Relaxed structures: Mg2Rh5NiB2

One point defect at a time was put into Mg2Rh5NiB2: Mg vacancy; H interstitial. The perfect cell has 40 atoms. Its lattice was held, and the atoms relaxed.

Mg2Rh5NiB2 (P4/mbm), spin-polarized, relaxed in r2SCAN:
{"group": "P4/mbm", "cell": {"a": 9.283, "c": 2.888}, "sites": [["B", "4g", 0.1271, 0.3729, 0], ["Mg", "4g", 0.1762, 0.6762, 0], ["Ni", "2a", 0, 0, 0], ["Rh", "2c", 0, 0.5, 0.5], ["Rh", "8j", 0.0708, 0.2142, 0.5]]}

Mg2Rh5NiB2 (P4/mbm), spin-polarized, relaxed in PBEsol:
{"group": "P4/mbm", "cell": {"a": 9.254, "c": 2.87}, "sites": [["B", "4g", 0.127, 0.373, 0], ["Mg", "4g", 0.1764, 0.6764, 0], ["Ni", "2a", 0, 0, 0], ["Rh", "2c", 0, 0.5, 0.5], ["Rh", "8j", 0.0705, 0.2143, 0.5]]}

A neutral Mg vacancy in Mg2Rh5NiB2 (P4/mbm), 40-atom cell, spin-polarized, relaxed in r2SCAN:
{"group": "Amm2", "cell": {"a": 5.777, "b": 13.129, "c": 13.129}, "sites": [["B", "2a", 0, 0, 0.1258], ["B", "2a", 0, 0, 0.8674], ["B", "2b", 0.5, 0, 0.1256], ["B", "2b", 0.5, 0, 0.8703], ["B", "4d", 0, 0.1261, 0.5018], ["B", "4e", 0.5, 0.1262, 0.502], ["Mg", "2a", 0, 0, 0.3245], ["Mg", "2b", 0.5, 0, 0.3265], ["Mg", "2b", 0.5, 0, 0.6764], ["Mg", "4d", 0, 0.1762, 0.999], ["Mg", "4e", 0.5, 0.1766, 0.9982], ["Ni", "4d", 0, 0.2491, 0.2505], ["Ni", "4e", 0.5, 0.2499, 0.7503], ["Rh", "4c", 0.2466, 0, 0.5026], ["Rh", "4c", 0.2505, 0, 0.9992], ["Rh", "8f", 0.2475, 0.1078, 0.8213], ["Rh", "8f", 0.2484, 0.1799, 0.6074], ["Rh", "8f", 0.2504, 0.1071, 0.1783], ["Rh", "8f", 0.2506, 0.1774, 0.3931]]}

A neutral Mg vacancy in Mg2Rh5NiB2 (P4/mbm), 40-atom cell, spin-polarized, relaxed in PBEsol:
{"group": "Amm2", "cell": {"a": 5.74, "b": 13.087, "c": 13.087}, "sites": [["B", "2a", 0, 0, 0.1257], ["B", "2a", 0, 0, 0.8682], ["B", "2b", 0.5, 0, 0.1254], ["B", "2b", 0.5, 0, 0.8703], ["B", "4d", 0, 0.126, 0.5022], ["B", "4e", 0.5, 0.1258, 0.5026], ["Mg", "2a", 0, 0, 0.3245], ["Mg", "2b", 0.5, 0, 0.3265], ["Mg", "2b", 0.5, 0, 0.6763], ["Mg", "4d", 0, 0.1762, 0.9986], ["Mg", "4e", 0.5, 0.1765, 0.9978], ["Ni", "4d", 0, 0.2489, 0.2511], ["Ni", "4e", 0.5, 0.2499, 0.2507], ["Rh", "4c", 0.2463, 0, 0.503], ["Rh", "4c", 0.2503, 0, 0.9988], ["Rh", "8f", 0.2469, 0.1074, 0.8205], ["Rh", "8f", 0.2483, 0.18, 0.6077], ["Rh", "8f", 0.2506, 0.1071, 0.1778], ["Rh", "8f", 0.2509, 0.1771, 0.3933]]}

A neutral H interstitial in Mg2Rh5NiB2 (P4/mbm), 40-atom cell, spin-polarized, relaxed in r2SCAN:
41
Lattice="0 0 5.7765 9.2835 0 0 0 9.2835 0" pbc="T T T"
Ni 0.095 0.065 0
B 5.79 1.196 0
Mg 3.009 1.66 0
Mg 7.654 2.999 0
B 1.186 3.489 0
Ni 4.646 4.644 0
B 8.078 5.8 0
Mg 1.602 6.312 0
Mg 6.109 7.507 0
B 3.455 8.1 0
H 7.924 8.663 0
Rh 4.634 0.001 1.443
Rh 7.282 0.637 1.433
Rh 5.31 2.654 1.448
Rh 2.649 4.019 1.442
Rh 9.277 4.663 1.444
Rh 8.572 7.314 1.428
Rh 1.995 8.647 1.45
Rh 0.67 2.021 1.45
Rh 6.626 5.269 1.457
Rh 3.941 6.621 1.454
Ni 0.008 0.02 2.888
B 5.831 1.172 2.888
Mg 3.018 1.666 2.888
Mg 7.666 2.985 2.888
B 1.193 3.496 2.888
Ni 4.636 4.639 2.888
B 8.102 5.852 2.888
Mg 1.585 6.32 2.888
Mg 6.239 7.629 2.888
B 3.467 8.106 2.888
Rh 4.634 0.001 4.334
Rh 7.282 0.637 4.344
Rh 0.67 2.021 4.326
Rh 5.31 2.654 4.329
Rh 2.649 4.019 4.335
Rh 9.277 4.663 4.333
Rh 6.626 5.269 4.319
Rh 3.941 6.621 4.323
Rh 8.572 7.314 4.348
Rh 1.995 8.647 4.327

A neutral H interstitial in Mg2Rh5NiB2 (P4/mbm), 40-atom cell, spin-polarized, relaxed in PBEsol:
41
Lattice="0 0 5.7398 9.254 0 0 0 9.254 0" pbc="T T T"
Ni 0.098 0.071 0
B 5.782 1.186 0
Mg 3.004 1.662 0
Mg 7.643 2.971 0
B 1.175 3.472 0
Ni 4.633 4.637 0
B 8.05 5.783 0
Mg 1.581 6.31 0
Mg 6.086 7.475 0
B 3.436 8.079 0
H 7.913 8.623 0
Rh 4.619 0.001 1.433
Rh 7.257 0.62 1.429
Rh 5.298 2.647 1.436
Rh 2.64 4.018 1.427
Rh 9.248 4.648 1.433
Rh 3.915 6.599 1.444
Rh 8.535 7.294 1.422
Rh 1.99 8.634 1.448
Rh 0.677 2.012 1.451
Rh 6.608 5.237 1.451
Ni 0.009 0.02 2.87
B 5.807 1.167 2.87
Mg 3.023 1.678 2.87
Mg 7.647 2.965 2.87
B 1.195 3.5 2.87
Ni 4.619 4.626 2.87
B 8.077 5.827 2.87
Mg 1.572 6.308 2.87
Mg 6.208 7.59 2.87
B 3.462 8.085 2.87
Rh 4.619 0.001 4.307
Rh 7.257 0.62 4.31
Rh 0.677 2.012 4.288
Rh 5.298 2.647 4.304
Rh 2.64 4.018 4.313
Rh 9.248 4.648 4.307
Rh 6.608 5.237 4.289
Rh 3.915 6.599 4.296
Rh 8.535 7.294 4.318
Rh 1.99 8.634 4.292
